Relaxed structures from a DFT study of Os on Zr's site in ZrO2 (P21/c)

They can include metastable forms and reference structures, such as a clean host or a free molecule. Learned potentials proposed many of the starting structures, and made any amorphous part.

A periodic cell (O96OsZr47, charge -4), relaxed in HSE06:
144
Lattice="-4.2917 -10.4497 -5.2508 4.2917 -10.4497 5.2508 -11.1685 5.2249 5.2802" pbc="T T T"
Zr -3.41 -10.243 -3.716
O -4.99 -9.108 -2.676
O -4.49 -6.572 -2.492
O -4.536 -11.774 -2.437
O -2.621 -4.344 -1.851
O -2.614 -14.791 -1.809
O -7.799 -9.569 -1.805
O -2.639 -9.551 -1.828
Zr -6.074 -10.664 -1.479
Zr -6.064 -5.472 -1.489
Zr -3.833 -13.289 -1.093
Zr -8.969 -8.059 -1.085
Zr -3.845 -8.06 -1.059
O -2.058 -17.413 -0.811
O -7.277 -12.174 -0.778
O -2.152 -12.157 -0.8
O -7.249 -6.997 -0.774
O -12.38 -6.945 -0.759
O -2.11 -6.944 -0.804
O -0.248 -9.13 -0.226
O -5.396 -14.413 -0.124
O -0.204 -14.391 -0.118
O -10.53 -9.187 -0.126
O -5.397 -9.198 -0.063
O -10.515 -3.966 -0.146
O -5.38 -3.953 -0.113
O -0.233 -3.986 -0.1
O -0.163 -19.555 0.036
O -10.059 -6.494 0.135
O -4.949 -11.734 0.162
O -4.94 -6.506 0.159
O -3.061 -13.966 0.801
O -3.041 -8.742 0.8
O -13.285 -3.575 0.81
O -3.044 -3.498 0.784
O -8.258 -3.362 0.809
O -8.261 -8.72 0.862
Zr -1.304 -18.093 1.1
Zr -6.515 -12.849 1.115
Zr -1.318 -12.845 1.074
Zr -1.291 -7.665 1.094
Zr -11.624 -7.612 1.138
Zr -11.657 -2.386 1.105
Zr -6.485 -2.37 1.098
Zr -1.325 -2.342 1.07
Zr -6.615 -7.57 1.273
Zr -4.235 -15.464 1.53
Zr 0.912 -15.403 1.487
Zr -4.262 -5.009 1.54
Zr 0.918 -5.003 1.536
Zr -9.397 -4.949 1.479
Zr -4.239 0.229 1.519
Zr -9.429 -10.253 1.58
Zr -4.254 -10.219 1.552
O -7.549 -5.789 1.595
O -2.54 -11.357 1.831
O -7.684 -11.326 1.841
O -2.51 -6.124 1.825
O -7.679 -0.853 1.826
O -2.541 -0.878 1.842
O -2.534 -16.569 1.853
O -12.809 -6.128 1.879
O -5.799 -14.328 2.495
O -0.657 -14.343 2.5
O -10.964 -9.095 2.5
O -5.792 -9.126 2.543
O -0.645 -9.129 2.464
O -10.963 -3.853 2.482
O -0.637 -3.869 2.505
O -5.801 -3.847 2.525
O -5.805 1.357 2.49
O -0.165 -11.823 2.707
O -0.18 -6.588 2.745
O -5.359 -17.019 2.759
O -10.525 -11.849 2.772
O -5.372 -11.789 2.773
O -10.45 -6.51 2.766
O -5.311 -6.525 2.787
O -10.516 -1.318 2.774
O -5.362 -1.328 2.756
O -8.64 -14.772 3.408
O 1.635 -9.675 3.413
O -3.462 -9.54 3.428
O -7.73 -7.431 3.363
O -8.649 -4.287 3.379
O -3.464 -4.322 3.421
O -8.631 0.916 3.439
O -3.491 -14.801 3.459
O -8.769 -9.74 3.555
Zr -6.94 -15.903 3.721
Zr -1.717 -10.645 3.666
Zr -7.057 -5.519 3.749
Zr -1.766 -5.471 3.713
Zr -6.94 -0.207 3.731
Zr -6.959 -10.678 3.78
Zr -12.026 -10.635 3.771
Zr -12.077 -5.443 3.757
Zr -12.084 -0.218 3.757
Zr -4.658 -13.25 4.147
Zr 0.526 -13.264 4.143
Zr 0.546 -8.133 4.1
Zr -9.856 -2.823 4.149
Zr -9.879 -13.36 4.215
Zr -4.737 -8.064 4.179
Zr -9.545 -7.876 4.183
Zr -4.703 -2.86 4.161
Zr -9.868 2.421 4.234
O -2.929 -12.16 4.43
O 2.246 -12.201 4.398
O -8.113 -12.231 4.467
O -2.979 -6.936 4.463
O -8.117 -1.708 4.468
O -1.072 -9.172 5.108
O -6.208 -9.246 5.159
O -6.256 -3.974 5.155
O -8.541 -6.19 5.303
O -10.921 -11.688 5.409
O -5.796 -11.731 5.396
O -0.62 -11.704 5.365
O -11.028 -6.498 5.369
O -5.854 -6.539 5.406
O -0.629 -6.49 5.371
O -10.931 -1.267 5.399
O -5.796 -1.275 5.4
O -10.802 3.821 5.592
O -3.91 -8.715 6.06
O 1.241 -8.719 6.051
O -9.041 -8.615 6.11
O -9.092 -3.457 6.063
O -3.931 -3.513 6.054
O -9.02 1.679 6.081
Zr -2.196 -7.603 6.336
Zr -7.367 -2.393 6.373
Zr -7.398 -7.41 6.612
Zr -5.13 -10.191 6.803
Zr -9.936 -5.181 6.768
Zr -5.169 -5.013 6.796
O -8.54 -11.316 7.073
O -3.383 -6.102 7.074
O -8.532 -0.88 7.111
O -6.681 -9.088 7.835
O -6.75 -3.92 7.781
O -6.031 -6.557 8.068
Os -7.908 -5.631 8.424

A periodic cell (O96OsZr47, charge -3, net moment 1 μB), relaxed in HSE06:
144
Lattice="-4.2917 -10.4497 -5.2508 4.2917 -10.4497 5.2508 -11.1685 5.2249 5.2802" pbc="T T T"
Zr -3.473 -10.234 -3.768
O -5.015 -9.097 -2.708
O -4.529 -11.752 -2.481
O -4.507 -6.583 -2.498
O -2.643 -9.546 -1.851
O -2.612 -14.741 -1.833
O -7.793 -9.555 -1.787
O -2.672 -4.422 -1.814
Zr -6.082 -10.687 -1.5
Zr -6.068 -5.449 -1.52
Zr -3.835 -13.266 -1.113
Zr -8.98 -8.061 -1.079
Zr -3.815 -8.071 -1.093
O -2.108 -17.382 -0.783
O -2.123 -12.137 -0.785
O -12.354 -6.98 -0.81
O -7.248 -6.954 -0.793
O -2.093 -6.975 -0.787
O -7.288 -12.151 -0.71
O -0.186 -19.439 -0.081
O -5.385 -14.393 -0.121
O -0.244 -14.371 -0.129
O -10.525 -9.191 -0.101
O -5.383 -9.181 -0.088
O -0.229 -9.172 -0.126
O -10.516 -3.964 -0.104
O -5.428 -3.974 -0.117
O -0.232 -3.975 -0.141
O -4.941 -11.719 0.146
O -4.919 -6.498 0.12
O -10.065 -6.494 0.156
O -3.061 -13.94 0.792
O -8.204 -8.716 0.829
O -3.044 -8.745 0.808
O -13.319 -3.545 0.784
O -8.212 -3.489 0.829
O -3.091 -3.528 0.783
Zr -1.391 -2.299 1.004
Zr -1.339 -18.041 1.127
Zr -6.521 -12.846 1.126
Zr -1.332 -12.823 1.09
Zr -11.679 -7.598 1.118
Zr -6.485 -7.615 1.109
Zr -1.305 -7.643 1.114
Zr -11.667 -2.411 1.121
Zr -6.488 -2.386 1.12
Zr -4.248 -15.434 1.528
Zr 0.918 -15.446 1.511
Zr -4.247 -10.23 1.545
Zr -4.236 -5.01 1.526
Zr 0.902 -4.963 1.515
Zr 1.046 -10.286 1.62
Zr -9.413 -10.215 1.56
Zr -9.405 -5.003 1.551
Zr -4.232 0.22 1.555
O -2.524 -16.512 1.831
O -2.541 -11.345 1.847
O -7.67 -6.088 1.813
O -2.519 -6.128 1.83
O -7.694 -0.892 1.837
O -7.695 -11.339 1.868
O -12.845 -6.122 1.865
O -2.706 -1.034 2.01
O -5.794 -14.321 2.521
O -0.67 -14.338 2.493
O -10.959 -9.066 2.529
O -5.81 -9.105 2.522
O -0.638 -9.106 2.535
O -10.966 -3.884 2.528
O -5.801 -3.889 2.504
O -0.639 -3.862 2.512
O -5.819 1.341 2.522
O -0.218 -11.816 2.748
O -5.345 -6.58 2.726
O -5.323 -17.023 2.769
O -5.361 -11.786 2.779
O -10.505 -11.707 2.798
O -0.194 -6.572 2.757
O -10.505 -6.541 2.782
O -10.511 -1.363 2.787
O -5.401 -1.352 2.78
O -8.592 -14.794 3.439
O -3.487 -14.775 3.443
O -8.641 -9.56 3.45
O -3.476 -9.56 3.432
O -3.473 -4.332 3.42
O -8.642 0.882 3.42
O -8.647 -4.346 3.466
O 1.616 -9.683 3.63
Zr -6.913 -15.908 3.733
Zr -1.747 -10.664 3.733
Zr -6.912 -5.452 3.729
Zr -12.088 -5.429 3.75
Zr -1.75 -5.441 3.717
Zr -6.939 -0.223 3.747
Zr -12.082 -10.653 3.767
Zr -6.927 -10.666 3.755
Zr -12.076 -0.233 3.762
Zr -9.814 -13.297 4.126
Zr 0.453 -13.331 4.139
Zr -9.863 2.423 4.101
Zr -4.675 -13.275 4.177
Zr -4.67 -8.05 4.161
Zr 0.488 -8.082 4.176
Zr -9.821 -8.036 4.181
Zr -4.675 -2.851 4.179
Zr -9.837 -2.841 4.2
O 2.191 -12.36 4.303
O -8.067 -7.006 4.391
O -2.946 -6.953 4.447
O -8.106 -12.166 4.471
O -2.961 -12.163 4.472
O -8.121 -1.723 4.474
Os 3.151 -10.678 4.641
O -6.218 -9.19 5.142
O -1.103 -9.185 5.145
O -6.251 -3.955 5.113
O -5.769 -6.474 5.297
O -10.946 -11.664 5.41
O -5.791 -11.725 5.403
O -0.634 -11.726 5.384
O -10.944 -6.485 5.407
O -0.637 -6.472 5.383
O -10.938 -1.27 5.413
O -5.787 -1.266 5.409
O -10.737 3.863 5.415
O -3.899 -3.529 6.045
O -9.043 1.696 6.046
O -9.066 -8.742 6.069
O -3.909 -8.723 6.056
O -9.084 -3.459 6.138
O 1.17 -8.635 6.151
Zr -7.316 -7.587 6.38
Zr -2.195 -7.606 6.361
Zr -7.341 -2.371 6.398
Zr -5.115 -10.226 6.798
Zr -5.156 -5.035 6.825
O -8.507 -6.122 6.894
O -8.554 -11.367 7.103
O -3.32 -6.077 7.064
O -8.545 -0.87 7.125
O -6.504 -3.725 7.692
O -6.723 -9.167 7.771
O -5.958 -6.732 7.812

A periodic cell (O96OsZr47, charge -2), relaxed in HSE06:
144
Lattice="-4.2917 -10.4497 -5.2508 4.2917 -10.4497 5.2508 -11.1685 5.2249 5.2802" pbc="T T T"
Zr -3.397 -10.273 -3.746
O -4.954 -9.116 -2.743
O -4.494 -6.583 -2.502
O -4.522 -11.766 -2.445
O -2.607 -4.347 -1.854
O -2.616 -14.756 -1.839
O -7.795 -9.565 -1.798
O -2.612 -9.556 -1.833
Zr -6.075 -10.671 -1.502
Zr -6.039 -5.437 -1.525
Zr -3.819 -13.274 -1.097
Zr -8.968 -8.052 -1.08
Zr -3.804 -8.077 -1.108
O -2.125 -17.364 -0.767
O -7.269 -12.174 -0.777
O -2.116 -12.147 -0.774
O -2.105 -6.95 -0.785
O -12.396 -6.943 -0.77
O -7.248 -6.938 -0.789
O -0.24 -19.698 -0.136
O -5.383 -14.391 -0.124
O -0.231 -14.419 -0.125
O -10.52 -9.184 -0.099
O -5.383 -9.177 -0.118
O -0.228 -9.161 -0.121
O -10.53 -3.968 -0.11
O -0.227 -3.983 -0.138
O -5.368 -3.944 -0.122
O -10.073 -6.498 0.149
O -4.921 -6.486 0.124
O -4.947 -11.717 0.158
O -3.047 -13.952 0.795
O -8.196 -8.725 0.812
O -3.061 -8.74 0.802
O -13.354 -3.552 0.801
O -8.202 -3.507 0.812
O -3.027 -3.497 0.769
Zr -1.341 -18.105 1.092
Zr -6.511 -12.858 1.113
Zr -1.316 -12.815 1.105
Zr -11.654 -7.616 1.127
Zr -6.482 -7.611 1.106
Zr -1.326 -7.64 1.112
Zr -11.664 -2.409 1.116
Zr -6.476 -2.393 1.101
Zr -1.32 -2.32 1.052
Zr 0.907 -15.469 1.515
Zr -4.224 -15.441 1.538
Zr -4.25 -10.233 1.543
Zr -9.4 -5.008 1.546
Zr -4.232 -4.985 1.508
Zr 0.899 -4.98 1.515
Zr -4.252 0.235 1.54
Zr -9.401 -10.222 1.55
Zr 1.065 -10.224 1.701
O -2.517 -16.553 1.842
O -7.695 -11.356 1.845
O -7.676 -6.11 1.832
O -2.536 -6.115 1.828
O -7.682 -0.896 1.846
O -2.542 -0.872 1.845
O -2.545 -11.357 1.858
O -12.809 -6.127 1.886
O -5.803 -14.333 2.513
O -0.636 -14.322 2.492
O -10.959 -9.097 2.532
O -5.811 -9.106 2.507
O -0.728 -9.089 2.536
O -10.959 -3.89 2.525
O -5.805 -3.884 2.504
O -0.652 -3.855 2.493
O -5.824 1.353 2.53
O -5.349 -6.569 2.75
O -5.363 -17.014 2.772
O -10.515 -11.778 2.777
O -5.372 -11.799 2.777
O -0.201 -11.777 2.769
O -10.486 -6.562 2.783
O -0.217 -6.542 2.754
O -10.509 -1.358 2.779
O -5.365 -1.344 2.764
O -8.642 -14.776 3.42
O -3.472 -14.774 3.434
O -8.63 -9.562 3.417
O -3.493 -9.565 3.437
O -8.631 -4.34 3.442
O -3.48 -4.315 3.406
O -8.633 0.907 3.429
O 1.562 -9.476 3.567
Zr -6.935 -15.899 3.738
Zr -6.948 -10.703 3.749
Zr -1.755 -10.656 3.736
Zr -6.923 -5.466 3.738
Zr -1.779 -5.427 3.718
Zr -6.937 -0.207 3.743
Zr -12.087 -10.68 3.761
Zr -12.055 -5.443 3.783
Zr -12.072 -0.244 3.758
Zr 0.562 -13.245 4.143
Zr -9.893 -13.35 4.185
Zr -4.673 -13.283 4.172
Zr -9.83 -8.059 4.183
Zr -4.673 -8.064 4.152
Zr 0.416 -8.015 4.193
Zr -9.84 -2.853 4.189
Zr -4.689 -2.843 4.169
Zr -9.876 2.44 4.186
O 2.23 -12.134 4.411
O -8.085 -6.992 4.436
O -8.141 -12.182 4.485
O -2.971 -12.161 4.477
O -2.963 -6.941 4.458
O -8.13 -1.704 4.476
O -6.222 -9.218 5.131
O -6.249 -3.974 5.131
O -1.134 -9.169 5.17
O -10.946 -11.747 5.401
O -5.798 -11.743 5.404
O -0.638 -11.702 5.388
O -10.941 -6.508 5.407
O -5.78 -6.513 5.377
O -0.664 -6.461 5.401
O -10.937 -1.279 5.412
O -5.789 -1.268 5.39
O -10.765 3.778 5.593
O -9.027 -8.829 6.013
O -3.927 -8.722 6.061
O 1.177 -8.662 6.126
O -9.044 -3.506 6.071
O -3.924 -3.525 6.05
O -9.014 1.66 6.05
Zr -7.304 -7.693 6.36
Zr -2.218 -7.605 6.377
Zr -7.357 -2.354 6.37
Zr -5.095 -10.243 6.807
Zr -5.165 -5.026 6.818
O -8.607 -6.349 7
O -8.56 -11.389 7.122
O -3.404 -6.111 7.096
O -8.566 -0.9 7.128
O -6.7 -3.817 7.737
O -6.671 -9.137 7.775
O -6.176 -6.567 8.005
Os -7.916 -5.343 8.642

A periodic cell (O96OsZr47, charge +1, net moment 3 μB), relaxed in HSE06:
144
Lattice="-4.2917 -10.4497 -5.2508 4.2917 -10.4497 5.2508 -11.1685 5.2249 5.2802" pbc="T T T"
Zr -3.381 -10.298 -3.73
O -4.937 -9.1 -2.785
O -4.496 -6.549 -2.487
O -4.511 -11.775 -2.43
O -2.586 -4.277 -1.862
O -2.608 -14.789 -1.827
O -2.618 -9.567 -1.831
O -7.762 -9.533 -1.837
Zr -6.071 -10.668 -1.499
Zr -6.053 -5.438 -1.5
Zr -3.809 -13.293 -1.082
Zr -8.958 -8.055 -1.083
Zr -3.806 -8.069 -1.114
O -2.113 -17.405 -0.783
O -2.096 -12.182 -0.782
O -7.271 -12.145 -0.756
O -12.409 -6.937 -0.755
O -7.255 -6.926 -0.766
O -2.113 -6.922 -0.789
O -0.252 -19.87 -0.247
O -5.378 -14.412 -0.105
O -0.21 -14.436 -0.121
O -10.513 -9.178 -0.108
O -5.368 -9.171 -0.124
O -0.248 -9.182 -0.13
O -10.546 -3.96 -0.104
O -0.224 -3.989 -0.117
O -5.344 -3.924 -0.136
O -10.073 -6.496 0.143
O -4.928 -6.472 0.143
O -4.931 -11.723 0.163
O -3.005 -3.464 0.724
O -3.043 -13.97 0.806
O -8.185 -8.748 0.804
O -3.046 -8.728 0.792
O -13.412 -3.521 0.808
O -8.194 -3.52 0.798
Zr -1.373 -18.065 1.123
Zr -6.49 -12.839 1.124
Zr -1.344 -12.847 1.106
Zr -11.628 -7.635 1.122
Zr -6.482 -7.606 1.121
Zr -1.356 -7.592 1.101
Zr -11.669 -2.399 1.12
Zr -6.489 -2.384 1.108
Zr -1.28 -2.359 1.131
Zr -4.252 -15.451 1.548
Zr 0.901 -15.466 1.527
Zr -9.387 -10.235 1.54
Zr -4.242 -10.223 1.536
Zr 0.827 -10.205 1.472
Zr -9.398 -5.006 1.545
Zr -4.227 -4.961 1.51
Zr 0.912 -5.006 1.527
Zr -4.237 0.216 1.537
O -2.519 -11.342 1.844
O -2.536 -6.094 1.833
O -2.538 -16.587 1.857
O -7.693 -11.365 1.87
O -12.809 -6.134 1.876
O -7.691 -6.131 1.865
O -7.692 -0.904 1.853
O -2.53 -0.9 1.851
O -5.813 -14.336 2.521
O -0.64 -14.312 2.513
O -10.954 -9.136 2.526
O -5.804 -9.108 2.519
O -0.629 -9.088 2.51
O -10.969 -3.885 2.523
O -5.804 -3.876 2.5
O -0.637 -3.861 2.513
O -5.808 1.343 2.513
O -0.178 -11.764 2.749
O -5.371 -17.013 2.763
O -10.518 -11.849 2.763
O -5.357 -11.793 2.778
O -10.494 -6.586 2.778
O -5.353 -6.555 2.779
O -0.223 -6.551 2.763
O -10.525 -1.339 2.774
O -5.357 -1.336 2.756
O -8.649 -14.768 3.403
O -3.474 -14.77 3.424
O -8.627 -9.558 3.44
O -3.466 -9.537 3.419
O 1.705 -9.54 3.407
O -8.631 -4.321 3.43
O -3.459 -4.281 3.389
O -8.627 0.903 3.431
Zr -12.072 -10.695 3.748
Zr -1.774 -10.671 3.742
Zr -12.08 -5.461 3.743
Zr -6.928 -5.449 3.745
Zr -1.781 -5.43 3.734
Zr -6.928 -0.206 3.739
Zr -6.929 -15.906 3.751
Zr -6.927 -10.689 3.754
Zr -12.072 -0.222 3.758
Zr 0.511 -13.253 4.132
Zr -9.845 -13.325 4.183
Zr -4.68 -13.288 4.172
Zr -9.823 -8.074 4.169
Zr -4.673 -8.059 4.162
Zr 0.446 -8.016 4.179
Zr -9.84 -2.834 4.164
Zr -4.68 -2.822 4.159
Zr -9.846 2.403 4.228
O 2.334 -11.99 4.402
O -8.143 -12.184 4.485
O -2.969 -12.154 4.476
O -8.123 -6.933 4.506
O -2.974 -6.916 4.478
O -8.135 -1.709 4.483
O -1.098 -9.173 5.132
O -6.235 -3.958 5.142
O -6.251 -9.176 5.155
O -10.963 -11.783 5.408
O -5.81 -11.725 5.402
O -0.619 -11.712 5.372
O -10.942 -6.496 5.403
O -5.793 -6.512 5.439
O -0.628 -6.506 5.386
O -10.944 -1.287 5.409
O -5.8 -1.268 5.388
O -10.774 3.756 5.613
O -3.906 -8.746 6.044
O 1.231 -8.736 6.033
O -3.906 -3.53 6.042
O -9.061 -8.73 6.07
O -9.08 -3.532 6.051
O -9.006 1.644 6.056
Zr -7.381 -2.381 6.344
Zr -7.347 -7.659 6.369
Zr -2.206 -7.626 6.368
Zr -5.1 -10.228 6.808
Zr -5.09 -5.006 6.783
O -8.561 -11.35 7.111
O -8.562 -6.091 7.122
O -3.426 -6.149 7.117
O -8.566 -0.93 7.127
O -6.653 -9.078 7.783
O -6.785 -3.942 7.763
O -6.319 -6.487 8.137
Os -7.87 -5.344 8.776

A periodic cell (O96OsZr47, charge +3, net moment 1 μB), relaxed in HSE06:
144
Lattice="-4.2917 -10.4497 -5.2508 4.2917 -10.4497 5.2508 -11.1685 5.2249 5.2802" pbc="T T T"
Zr -3.36 -10.241 -3.691
O -4.932 -9.097 -2.806
O -4.477 -11.802 -2.52
O -4.506 -6.545 -2.487
O -2.595 -4.252 -1.861
O -2.615 -14.791 -1.827
O -7.753 -9.543 -1.849
O -2.616 -9.545 -1.838
Zr -6.061 -10.667 -1.529
Zr -6.088 -5.462 -1.5
Zr -3.801 -13.291 -1.08
Zr -8.971 -8.066 -1.086
Zr -3.814 -8.046 -1.096
O -2.125 -17.395 -0.79
O -2.089 -12.172 -0.783
O -7.251 -12.148 -0.783
O -7.272 -6.937 -0.764
O -2.113 -6.906 -0.772
O -12.438 -6.92 -0.741
O -0.344 -19.795 -0.303
O -5.372 -14.42 -0.105
O -0.209 -14.425 -0.119
O -10.541 -9.176 -0.1
O -5.36 -9.179 -0.137
O -0.232 -9.18 -0.113
O -10.552 -3.95 -0.101
O -5.378 -3.958 -0.126
O -0.236 -3.933 -0.114
O -4.912 -11.722 0.125
O -10.088 -6.497 0.144
O -4.937 -6.493 0.146
O -3.028 -3.468 0.73
O -3.043 -13.963 0.803
O -8.194 -8.757 0.791
O -3.022 -8.734 0.789
O -13.449 -3.5 0.79
O -8.2 -3.521 0.795
Zr -1.388 -18.036 1.121
Zr -6.477 -12.828 1.108
Zr -1.348 -12.843 1.1
Zr -11.627 -7.62 1.133
Zr -6.498 -7.616 1.124
Zr -1.338 -7.6 1.105
Zr -11.666 -2.391 1.118
Zr -6.506 -2.389 1.119
Zr -1.324 -2.434 1.163
Zr 0.895 -15.466 1.525
Zr -4.265 -15.441 1.547
Zr -9.391 -10.233 1.534
Zr -4.231 -10.221 1.525
Zr 0.883 -10.238 1.485
Zr -9.401 -5 1.545
Zr -4.244 -4.996 1.533
Zr 0.91 -5.021 1.543
Zr -4.25 0.21 1.538
O -2.497 -11.33 1.845
O -2.541 -6.113 1.842
O -2.523 -0.914 1.808
O -2.559 -16.59 1.856
O -7.694 -11.364 1.86
O -12.857 -6.133 1.873
O -7.705 -6.142 1.879
O -7.7 -0.916 1.869
O -5.821 -14.33 2.518
O -0.67 -14.327 2.517
O -10.965 -9.129 2.527
O -5.794 -9.109 2.512
O -10.983 -3.88 2.522
O -5.81 -3.879 2.508
O -0.658 -3.875 2.52
O -5.812 1.334 2.525
O -0.498 -9.104 2.553
O -5.376 -17.015 2.758
O -10.521 -11.843 2.753
O -5.346 -11.787 2.759
O -0.153 -11.784 2.759
O -10.524 -6.578 2.775
O -5.359 -6.552 2.783
O -0.225 -6.55 2.763
O -10.533 -1.334 2.775
O -5.354 -1.337 2.753
O -8.626 -14.755 3.402
O -3.486 -14.771 3.418
O -8.624 -9.54 3.431
O -3.444 -9.522 3.409
O -8.641 -4.313 3.432
O -3.463 -4.289 3.389
O -8.625 0.886 3.447
O 1.936 -9.623 3.48
Zr -6.924 -15.899 3.749
Zr -12.071 -10.68 3.743
Zr -6.921 -10.678 3.73
Zr -1.773 -10.675 3.747
Zr -6.932 -5.437 3.749
Zr -1.792 -5.438 3.739
Zr -12.074 -5.446 3.755
Zr -12.087 -0.213 3.758
Zr -6.912 -0.231 3.754
Zr -9.816 -13.29 4.14
Zr 0.393 -13.318 4.124
Zr -4.685 -13.285 4.166
Zr -9.831 -8.07 4.167
Zr -4.665 -8.057 4.16
Zr 0.441 -7.986 4.217
Zr -9.839 -2.827 4.169
Zr -4.674 -2.819 4.151
Zr -9.785 2.347 4.21
O 2.311 -12.028 4.379
O -8.139 -12.171 4.477
O -2.966 -12.154 4.478
O -8.154 -6.894 4.54
O -2.979 -6.916 4.497
O -8.132 -1.72 4.502
O -6.257 -9.169 5.145
O -1.096 -9.185 5.144
O -6.234 -3.945 5.147
O -11.019 4.012 5.315
O -10.972 -11.773 5.399
O -5.814 -11.719 5.396
O -0.614 -11.734 5.369
O -10.926 -6.484 5.415
O -5.797 -6.505 5.445
O -0.622 -6.526 5.378
O -10.947 -1.265 5.409
O -5.791 -1.271 5.385
O -3.911 -8.76 6.048
O 1.238 -8.748 6.021
O -3.892 -3.524 6.029
O -9.066 -8.719 6.072
O -9.068 -3.542 6.086
O -9.081 1.724 6.077
Zr -7.342 -7.678 6.331
Zr -2.22 -7.634 6.381
Zr -7.369 -2.406 6.361
Zr -5.101 -10.244 6.798
Zr -5.073 -4.974 6.769
O -8.568 -11.344 7.119
O -3.446 -6.17 7.136
O -8.559 -0.911 7.116
O -8.459 -6.057 7.245
O -6.634 -9.061 7.781
O -6.727 -3.985 7.799
O -6.345 -6.481 8.153
Os -7.784 -5.5 8.997

A periodic cell (O96OsZr47, charge +2, net moment 2 μB), relaxed in HSE06:
144
Lattice="-4.2917 -10.4497 -5.2508 4.2917 -10.4497 5.2508 -11.1685 5.2249 5.2802" pbc="T T T"
Zr -3.38 -10.221 -3.71
O -4.942 -9.092 -2.769
O -4.478 -11.791 -2.547
O -4.499 -6.549 -2.488
O -2.599 -4.284 -1.851
O -2.617 -14.787 -1.834
O -7.76 -9.544 -1.835
O -2.618 -9.542 -1.842
Zr -6.062 -10.668 -1.527
Zr -6.07 -5.447 -1.506
Zr -3.809 -13.287 -1.1
Zr -8.968 -8.06 -1.087
Zr -3.814 -8.047 -1.092
O -2.114 -17.398 -0.794
O -7.257 -12.154 -0.778
O -2.094 -12.17 -0.794
O -12.425 -6.931 -0.761
O -7.267 -6.927 -0.766
O -2.105 -6.921 -0.777
O -0.303 -19.743 -0.203
O -5.374 -14.416 -0.116
O -0.214 -14.419 -0.127
O -10.538 -9.177 -0.105
O -5.366 -9.178 -0.124
O -0.229 -9.183 -0.118
O -10.547 -3.952 -0.107
O -5.36 -3.947 -0.126
O -0.227 -3.932 -0.131
O -4.916 -11.721 0.113
O -10.087 -6.494 0.142
O -4.932 -6.49 0.144
O -3.045 -13.963 0.788
O -8.197 -8.75 0.795
O -3.026 -8.736 0.793
O -13.416 -3.491 0.808
O -8.195 -3.53 0.789
O -3.027 -3.471 0.753
Zr -1.37 -18.052 1.116
Zr -6.484 -12.835 1.107
Zr -1.348 -12.844 1.099
Zr -11.64 -7.616 1.125
Zr -6.495 -7.614 1.12
Zr -1.332 -7.606 1.104
Zr -11.656 -2.388 1.119
Zr -6.495 -2.395 1.113
Zr -1.34 -2.388 1.106
Zr 0.9 -15.462 1.526
Zr -4.252 -15.447 1.535
Zr -9.393 -10.23 1.533
Zr -4.237 -10.223 1.526
Zr 0.894 -10.249 1.509
Zr -9.399 -5.002 1.544
Zr -4.24 -4.992 1.531
Zr 0.901 -5.003 1.531
Zr -4.25 0.214 1.537
O -2.542 -16.58 1.848
O -2.513 -11.339 1.843
O -2.536 -6.113 1.836
O -2.536 -0.904 1.836
O -7.693 -11.359 1.857
O -12.859 -6.121 1.854
O -7.707 -6.146 1.883
O -7.695 -0.92 1.867
O -5.816 -14.334 2.512
O -0.654 -14.319 2.51
O -10.966 -9.13 2.521
O -5.799 -9.108 2.513
O -0.527 -9.107 2.537
O -10.975 -3.884 2.52
O -5.812 -3.883 2.515
O -0.659 -3.868 2.5
O -5.811 1.335 2.519
O -5.371 -17.015 2.755
O -10.526 -11.856 2.756
O -5.351 -11.791 2.754
O -0.178 -11.781 2.756
O -10.528 -6.579 2.775
O -5.36 -6.556 2.777
O -0.216 -6.56 2.758
O -10.522 -1.345 2.772
O -5.354 -1.342 2.76
O -8.639 -14.762 3.412
O -3.477 -14.767 3.411
O -8.628 -9.542 3.431
O -3.453 -9.53 3.41
O -8.635 -4.314 3.431
O -3.47 -4.303 3.402
O -8.624 0.887 3.438
O 1.866 -9.627 3.487
Zr -6.924 -15.898 3.744
Zr -12.075 -10.679 3.741
Zr -6.925 -10.679 3.734
Zr -1.775 -10.678 3.744
Zr -12.082 -5.445 3.748
Zr -1.779 -5.441 3.73
Zr -6.93 -5.443 3.752
Zr -12.081 -0.218 3.753
Zr -6.913 -0.231 3.75
Zr 0.458 -13.28 4.128
Zr -9.832 -13.296 4.17
Zr -4.681 -13.289 4.161
Zr -9.832 -8.067 4.171
Zr -4.668 -8.059 4.16
Zr 0.467 -8.02 4.196
Zr -9.84 -2.836 4.17
Zr -4.675 -2.827 4.163
Zr -9.801 2.358 4.177
O 2.251 -12.048 4.419
O -8.138 -12.167 4.481
O -2.972 -12.154 4.478
O -8.154 -6.894 4.545
O -2.971 -6.923 4.486
O -8.132 -1.72 4.505
O -6.25 -9.174 5.142
O -1.091 -9.183 5.136
O -6.242 -3.953 5.167
O -11.008 4.041 5.262
O -10.962 -11.756 5.402
O -5.803 -11.722 5.391
O -0.629 -11.725 5.377
O -10.93 -6.488 5.417
O -5.793 -6.509 5.428
O -0.617 -6.521 5.373
O -10.944 -1.264 5.406
O -5.796 -1.272 5.389
O -3.906 -8.756 6.047
O 1.231 -8.732 6.04
O -3.902 -3.522 6.045
O -9.063 -8.727 6.07
O -9.066 -3.547 6.086
O -9.087 1.736 6.069
Zr -7.343 -7.663 6.356
Zr -2.206 -7.629 6.368
Zr -7.378 -2.399 6.364
Zr -5.096 -10.245 6.79
Zr -5.086 -4.998 6.785
O -8.558 -11.344 7.116
O -3.432 -6.156 7.119
O -8.559 -0.902 7.109
O -8.498 -6.111 7.257
O -6.64 -9.091 7.77
O -6.761 -4.001 7.837
O -6.301 -6.518 8.096
Os -7.763 -5.455 8.973
